Relaxed structures: R-3m YOF(0001) on Imma Ca3GeO(110)

6 cells of YOF(0001) on 2 of Ca3GeO(110), with [10-10] along [001]; the film is strained by +1.7% and +1.2% in the plane and −1.2% along its normal. The learned potential PET-MAD placed the film on the substrate, for up to three pairs of terminations. DFT then relaxed up to 6 Å on each side of the interface, with the rest of the substrate held and the rest of the film rigid, and the same atoms of each slab alone.

The interface (54 Ca, 36 F, 18 Ge, 54 O and 36 Y atoms), relaxed in r2SCAN+rVV10:
198
Lattice="-3.3475 5.7697 0 -9.9448 -5.7697 0 0 0 56" pbc="T T F"
O -3.311 5.613 6.854
Ca -2.651 3.784 7.589
Ca -8.615 -4.565 7.789
Ca -1.782 0.26 7.759
Ca -8.481 0.918 7.87
Ge -9.687 -1.805 8.03
Ca -5.13 1.256 7.961
Ge -6.911 3.677 7.997
Ca -6.562 -1.841 8.136
O -3.294 1.864 9.05
O -6.657 -3.849 9.192
Ca -11.454 -3.15 10.475
Ca -10.179 -0.079 10.464
Ca -3.532 -0.044 10.509
Ge -6.633 0.027 10.575
Ca -8.189 2.637 10.634
Ca -4.834 3.106 10.571
Ge -3.358 5.761 10.616
Ca -8.207 -2.819 10.682
O -9.972 -1.925 11.942
O -3.315 -1.906 11.937
Ca -11.768 -1.043 13.143
Ca -5.122 -1.043 13.143
Ge -6.63 -3.837 13.262
Ca -8.443 -0.712 13.262
Ca -1.797 -0.712 13.262
Ge -3.332 1.933 13.262
Ca -9.804 -3.76 13.38
Ca -6.505 2.01 13.38
O -9.941 -5.768 14.617
O -6.642 0.002 14.617
Ca -6.78 -2.005 15.854
Ca -3.481 3.764 15.854
Ge -9.953 -1.929 15.972
Ca -11.488 0.716 15.972
Ca -4.842 0.716 15.972
Ge -6.655 3.841 15.972
Ca -8.163 1.048 16.09
Ca -1.517 1.048 16.09
O -6.627 -3.845 17.327
O -3.328 1.925 17.327
Ca -8.438 -2.967 18.564
Ca -5.139 2.802 18.564
Ge -9.947 -5.761 18.682
Ca -11.759 -2.636 18.682
Ca -5.113 -2.636 18.682
Ge -6.648 0.009 18.682
Ca -9.822 0.086 18.801
Ca -3.175 0.086 18.801
O -9.959 -1.922 20.037
O -3.312 -1.922 20.037
Ca -10.096 -3.929 21.274
Ca -6.797 1.84 21.274
Ca -8.158 -1.208 21.392
Ge -9.971 1.917 21.392
Ge -3.325 1.917 21.392
Ca -4.859 4.562 21.392
Ca -11.48 -0.876 21.511
Ca -4.833 -0.876 21.511
O -9.943 -5.769 22.747
O -6.644 0.001 22.747
Ca -8.455 0.878 23.984
Ca -1.809 0.878 23.984
Ca -8.43 -4.56 24.103
Ge -9.964 -1.915 24.103
Ge -3.318 -1.915 24.103
Ca -5.131 1.21 24.103
Ca -6.492 -1.838 24.221
Ca -3.193 3.931 24.221
O -6.633 -3.824 25.449
O -3.332 1.939 25.453
Ca -11.521 -3.019 26.777
Ca -8.188 -2.747 26.829
Ge -13.267 -0.006 26.831
Ca -10.118 -0.009 26.761
Ge -6.627 0.006 26.809
Ca -3.428 -0.019 26.824
Ca -8.204 2.744 26.802
Ca -4.882 3.003 26.857
O -9.962 -1.922 28.098
O -6.628 3.819 28.135
Ca -9.851 -3.885 29.381
Ca -8.348 -0.862 29.493
Ca -6.532 1.775 29.459
Ge -9.995 1.9 29.509
Ge -3.194 1.9 29.511
Ca -11.59 -1.063 29.592
Ca -5.093 4.755 29.618
Ca -5.079 -1.144 29.652
O -6.742 -0.038 30.729
F -0.039 0.051 30.68
F -9.804 -2.089 30.81
F -6.753 3.567 30.808
F -11.172 -0.241 32.037
F -4.41 -0.162 32.115
F -4.524 3.856 32.07
Y -10.054 1.674 32.71
Y -3.503 1.835 32.74
Y -6.572 -0.168 32.848
Y -10.05 -1.995 33.014
Y -3.291 -1.906 33.003
Y -3.337 5.575 32.973
O -8.927 -3.901 33.327
O -5.594 -2.208 33.339
O -8.807 -0.149 33.336
O -5.724 1.837 33.398
O -2.168 0.074 33.456
O -2.251 3.608 33.471
O -10.035 1.726 35.092
O -9.977 -2.024 35.217
O -6.646 -0.172 35.185
O -3.455 1.815 35.159
O -6.704 3.795 35.193
O -3.327 5.639 35.18
Y -8.839 -3.977 35.685
Y -5.593 -2.097 35.657
Y -8.864 -0.114 35.68
Y -2.27 -0.039 35.705
Y -5.599 1.792 35.691
Y -2.297 3.686 35.727
F -7.753 -2.09 36.707
F -11.099 -0.115 36.737
F -4.464 -0.108 36.735
F -7.813 1.799 36.687
F -1.16 1.801 36.697
F -4.487 3.747 36.722
F -8.876 -3.974 38.069
F -5.561 -2.05 38.069
F -8.892 -0.127 38.069
F -2.246 -0.127 38.069
F -5.577 1.796 38.069
F -2.262 3.719 38.069
Y -7.775 -2.05 39.094
Y -11.107 -0.127 39.094
Y -4.46 -0.127 39.094
Y -7.792 1.797 39.094
Y -1.145 1.797 39.094
Y -4.477 3.72 39.094
O -9.993 -2.049 39.63
O -6.678 -0.126 39.63
O -10.01 1.798 39.63
O -3.364 1.798 39.63
O -6.695 3.721 39.63
O -3.38 5.644 39.63
O -7.776 -2.05 41.347
O -11.107 -0.127 41.347
O -4.461 -0.127 41.347
O -7.792 1.796 41.347
O -1.146 1.796 41.347
O -4.477 3.72 41.347
Y -9.991 -2.048 41.883
Y -6.677 -0.125 41.883
Y -10.008 1.798 41.883
Y -3.362 1.798 41.883
Y -6.693 3.721 41.883
Y -3.378 5.645 41.883
F -8.877 -3.971 42.907
F -5.562 -2.048 42.907
F -8.893 -0.125 42.907
F -2.247 -0.125 42.907
F -5.579 1.798 42.907
F -2.264 3.722 42.907
F -9.992 -2.051 44.268
F -6.677 -0.127 44.268
F -10.008 1.796 44.268
F -3.362 1.796 44.268
F -6.693 3.719 44.268
F -3.378 5.642 44.268
Y -8.874 -3.977 45.305
Y -5.559 -2.054 45.305
Y -8.89 -0.131 45.305
Y -2.244 -0.131 45.305
Y -5.575 1.792 45.305
Y -2.26 3.716 45.305
O -7.777 -2.05 45.85
O -11.108 -0.127 45.85
O -4.462 -0.127 45.85
O -7.793 1.796 45.85
O -1.147 1.796 45.85
O -4.478 3.719 45.85
O -8.874 -3.976 47.531
O -5.559 -2.053 47.531
O -8.89 -0.13 47.531
O -2.244 -0.13 47.531
O -5.575 1.793 47.531
O -2.26 3.717 47.531
Y -7.777 -2.051 48.083
Y -11.108 -0.128 48.083
Y -4.462 -0.128 48.083
Y -7.793 1.796 48.083
Y -1.147 1.796 48.083
Y -4.478 3.719 48.083
F -9.986 -2.056 49.113
F -6.672 -0.133 49.113
F -10.003 1.791 49.113
F -3.357 1.791 49.113
F -6.688 3.714 49.113
F -3.373 5.637 49.113

The strained slab of R-3m YOF(0001) alone (36 F, 36 O and 36 Y atoms), relaxed in r2SCAN+rVV10:
108
Lattice="-3.3475 5.7697 0 -9.9448 -5.7697 0 0 0 30.72" pbc="T T F"
F -7.755 -2.025 6.751
F -11.086 -0.102 6.751
F -4.44 -0.102 6.751
F -7.771 1.821 6.751
F -1.125 1.821 6.751
F -4.456 3.745 6.751
Y -9.968 -2.03 7.782
Y -6.653 -0.107 7.782
Y -9.984 1.817 7.782
Y -3.338 1.817 7.782
Y -6.669 3.74 7.782
Y -3.354 5.663 7.782
O -8.853 -3.95 8.329
O -5.538 -2.027 8.329
O -8.87 -0.104 8.329
O -2.223 -0.104 8.329
O -5.555 1.819 8.329
O -2.24 3.743 8.329
O -9.967 -2.032 10.011
O -6.652 -0.108 10.011
O -9.983 1.815 10.011
O -3.337 1.815 10.011
O -6.668 3.738 10.011
O -3.353 5.661 10.011
Y -8.852 -3.952 10.556
Y -5.537 -2.029 10.556
Y -8.868 -0.106 10.556
Y -2.222 -0.106 10.556
Y -5.553 1.817 10.556
Y -2.238 3.74 10.556
F -7.752 -2.031 11.581
F -11.083 -0.108 11.581
F -4.437 -0.108 11.581
F -7.768 1.816 11.581
F -1.122 1.816 11.581
F -4.453 3.739 11.581
F -8.848 -3.96 12.951
F -5.533 -2.037 12.951
F -8.865 -0.113 12.951
F -2.218 -0.113 12.951
F -5.55 1.81 12.951
F -2.235 3.733 12.951
Y -7.748 -2.036 13.976
Y -11.079 -0.113 13.976
Y -4.433 -0.113 13.976
Y -7.764 1.81 13.976
Y -1.118 1.81 13.976
Y -4.449 3.734 13.976
O -9.966 -2.035 14.512
O -6.651 -0.112 14.512
O -9.982 1.811 14.512
O -3.336 1.811 14.512
O -6.667 3.735 14.512
O -3.352 5.658 14.512
O -7.748 -2.036 16.229
O -11.08 -0.113 16.229
O -4.434 -0.113 16.229
O -7.765 1.81 16.229
O -1.118 1.81 16.229
O -4.45 3.733 16.229
Y -9.964 -2.034 16.765
Y -6.649 -0.111 16.765
Y -9.98 1.812 16.765
Y -3.334 1.812 16.765
Y -6.665 3.735 16.765
Y -3.35 5.659 16.765
F -8.85 -3.958 17.789
F -5.535 -2.034 17.789
F -8.866 -0.111 17.789
F -2.22 -0.111 17.789
F -5.551 1.812 17.789
F -2.236 3.736 17.789
F -9.964 -2.037 19.15
F -6.649 -0.113 19.15
F -9.98 1.81 19.15
F -3.334 1.81 19.15
F -6.665 3.733 19.15
F -3.351 5.656 19.15
Y -8.847 -3.963 20.186
Y -5.532 -2.04 20.186
Y -8.863 -0.117 20.186
Y -2.217 -0.117 20.186
Y -5.548 1.806 20.186
Y -2.233 3.729 20.186
O -7.75 -2.037 20.732
O -11.081 -0.113 20.732
O -4.435 -0.113 20.732
O -7.766 1.81 20.732
O -1.12 1.81 20.732
O -4.451 3.733 20.732
O -8.846 -3.963 22.413
O -5.531 -2.039 22.413
O -8.863 -0.116 22.413
O -2.216 -0.116 22.413
O -5.548 1.807 22.413
O -2.233 3.73 22.413
Y -7.749 -2.037 22.965
Y -11.08 -0.114 22.965
Y -4.434 -0.114 22.965
Y -7.765 1.809 22.965
Y -1.119 1.809 22.965
Y -4.45 3.733 22.965
F -9.959 -2.042 23.995
F -6.644 -0.119 23.995
F -9.975 1.804 23.995
F -3.329 1.804 23.995
F -6.66 3.728 23.995
F -3.345 5.651 23.995

The interface (54 Ca, 36 F, 18 Ge, 54 O and 36 Y atoms), relaxed in r2SCAN+rVV10:
198
Lattice="-3.3475 5.7697 0 -9.9448 -5.7697 0 0 0 57.6" pbc="T T F"
Ca -2.88 3.487 7.034
Ca -8.518 -4.513 7.15
Ge -9.963 -1.896 7.1
Ca -7.123 -1.424 7.311
O -6.804 -3.586 8.337
O -3.251 1.999 8.508
Ca -3.367 -0.02 9.347
Ca -10 -0.093 9.415
Ca -11.312 -3.203 9.605
Ca -8.254 2.61 9.615
Ge -3.311 5.631 9.658
Ge -6.574 0.044 9.805
Ca -4.757 2.848 9.89
Ca -8.107 -2.813 9.997
O -6.659 3.83 10.933
O -9.931 -1.913 11.077
Ca -11.752 -1.048 12.217
Ca -5.073 -1.013 12.227
Ca -1.778 -0.712 12.32
Ca -8.447 -0.686 12.406
Ge -9.962 1.93 12.425
Ge -3.303 1.899 12.449
Ca -9.804 -3.76 12.493
Ca -6.505 2.01 12.493
O -9.941 -5.768 13.73
O -6.642 0.002 13.73
Ca -6.78 -2.005 14.966
Ca -3.481 3.764 14.966
Ge -9.953 -1.929 15.085
Ca -11.488 0.716 15.085
Ca -4.842 0.716 15.085
Ge -6.655 3.841 15.085
Ca -8.163 1.048 15.203
Ca -1.517 1.048 15.203
O -6.627 -3.845 16.44
O -3.328 1.925 16.44
Ca -8.438 -2.967 17.677
Ca -5.139 2.802 17.677
Ge -9.947 -5.761 17.795
Ca -11.759 -2.636 17.795
Ca -5.113 -2.636 17.795
Ge -6.648 0.009 17.795
Ca -9.822 0.086 17.914
Ca -3.175 0.086 17.914
O -9.959 -1.922 19.15
O -3.312 -1.922 19.15
Ca -10.096 -3.929 20.387
Ca -6.797 1.84 20.387
Ca -8.158 -1.208 20.505
Ge -9.971 1.917 20.505
Ge -3.325 1.917 20.505
Ca -4.859 4.562 20.505
Ca -11.48 -0.876 20.624
Ca -4.833 -0.876 20.624
O -9.943 -5.769 21.86
O -6.644 0.001 21.86
Ca -8.455 0.878 23.097
Ca -1.809 0.878 23.097
Ca -8.43 -4.56 23.215
Ge -9.964 -1.915 23.215
Ge -3.318 -1.915 23.215
Ca -5.131 1.21 23.215
Ca -6.492 -1.838 23.334
Ca -3.193 3.931 23.334
O -6.629 -3.846 24.57
O -3.33 1.924 24.57
Ge -9.905 -5.727 25.823
Ca -10.027 -0.132 25.751
Ge -6.672 -0.02 25.935
Ca -3.578 0.02 25.92
Ca -8.195 2.704 25.9
Ca -1.527 2.612 25.962
Ca -4.852 3.172 25.96
Ca -8.203 -2.939 26.066
O -9.916 -1.954 27.336
O -3.362 -1.877 27.277
Ca -11.808 -0.909 28.32
Ca -8.29 -0.725 28.501
Ca -6.333 1.979 28.543
Ge -3.312 2.057 28.508
Ge -9.989 1.822 28.558
Ca -5.197 -1.275 28.733
Ca -1.917 -0.604 28.755
Ca -9.828 -3.865 28.962
O -3.335 5.633 29.749
O -6.728 0.216 29.935
Ca -3.478 3.837 31.038
Ca -4.833 0.728 31.134
Ca -8.339 1.414 31.09
Ge -3.218 -1.861 31.282
F -3.359 1.894 32.283
F -12.264 -1.688 33.029
F -9.057 0.053 32.968
F -5.899 1.212 33.236
F -9.19 -4.198 33.406
F -6.04 -2.358 33.4
Y -7.047 3.44 34.155
Y -3.613 5.469 34.349
Y -10.374 -2.315 34.351
Y -7.003 -0.406 34.385
Y -3.793 1.54 34.374
Y -10.343 1.601 34.387
O -1.571 1.552 34.812
O -4.774 3.525 34.814
O -8.22 -2.213 34.892
O -4.711 -0.428 34.892
O -8.092 1.541 34.903
O -11.329 -0.342 34.951
O -10.37 -2.326 36.584
O -6.975 -0.38 36.592
O -10.339 1.629 36.594
O -3.721 1.574 36.631
O -6.987 3.471 36.618
O -3.689 5.452 36.555
Y -8.133 -2.268 37.142
Y -4.76 -0.407 37.138
Y -8.077 1.593 37.124
Y -1.516 1.562 37.13
Y -4.822 3.498 37.109
Y -11.422 -0.342 37.153
F -9.232 -0.358 38.131
F -9.207 -4.203 38.161
F -5.886 -2.279 38.167
F -2.55 -0.35 38.152
F -5.909 1.55 38.169
F -2.599 3.517 38.154
F -8.107 -2.272 39.517
F -11.438 -0.349 39.517
F -4.792 -0.349 39.517
F -8.123 1.575 39.517
F -1.477 1.575 39.517
F -4.808 3.498 39.517
Y -9.206 -4.195 40.542
Y -5.891 -2.271 40.542
Y -9.222 -0.348 40.542
Y -2.576 -0.348 40.542
Y -5.907 1.575 40.542
Y -2.592 3.498 40.542
O -10.322 -2.274 41.078
O -7.007 -0.351 41.078
O -10.338 1.572 41.078
O -3.692 1.572 41.078
O -7.023 3.496 41.078
O -3.708 5.419 41.078
O -9.206 -4.195 42.795
O -5.891 -2.272 42.795
O -9.222 -0.349 42.795
O -2.576 -0.349 42.795
O -5.907 1.575 42.795
O -2.592 3.498 42.795
Y -10.32 -2.273 43.331
Y -7.005 -0.35 43.331
Y -10.337 1.574 43.331
Y -3.691 1.574 43.331
Y -7.022 3.497 43.331
Y -3.707 5.42 43.331
F -8.106 -2.274 44.355
F -11.437 -0.351 44.355
F -4.791 -0.351 44.355
F -8.122 1.572 44.355
F -1.476 1.572 44.355
F -4.807 3.495 44.355
F -10.322 -2.272 45.716
F -7.008 -0.349 45.716
F -10.339 1.575 45.716
F -3.693 1.575 45.716
F -7.024 3.498 45.716
F -3.709 5.421 45.716
Y -8.109 -2.269 46.752
Y -11.44 -0.345 46.752
Y -4.794 -0.345 46.752
Y -8.126 1.578 46.752
Y -1.479 1.578 46.752
Y -4.81 3.501 46.752
O -9.207 -4.196 47.297
O -5.892 -2.273 47.297
O -9.223 -0.349 47.297
O -2.577 -0.349 47.297
O -5.908 1.574 47.297
O -2.593 3.497 47.297
O -8.108 -2.269 48.978
O -11.44 -0.345 48.978
O -4.793 -0.345 48.978
O -8.125 1.578 48.978
O -1.478 1.578 48.978
O -4.81 3.501 48.978
Y -9.207 -4.195 49.531
Y -5.892 -2.272 49.531
Y -9.223 -0.349 49.531
Y -2.577 -0.349 49.531
Y -5.909 1.574 49.531
Y -2.593 3.498 49.531
F -10.325 -2.265 50.561
F -7.01 -0.341 50.561
F -10.341 1.582 50.561
F -3.695 1.582 50.561
F -7.026 3.505 50.561
F -3.711 5.428 50.561
